Relaxed crystal structures

VO2 (P21/c), relaxed in HSE06:
{"group": "P2_1/n", "cell": {"a": 4.478, "b": 4.889, "c": 5.414, "beta": 87.28}, "sites": [["V", "4e", 0.0222, 0.2772, 0.1761], ["O", "4e", 0.2663, 0.4167, 0.3708], ["O", "4e", 0.7204, 0.0877, 0.375]]}
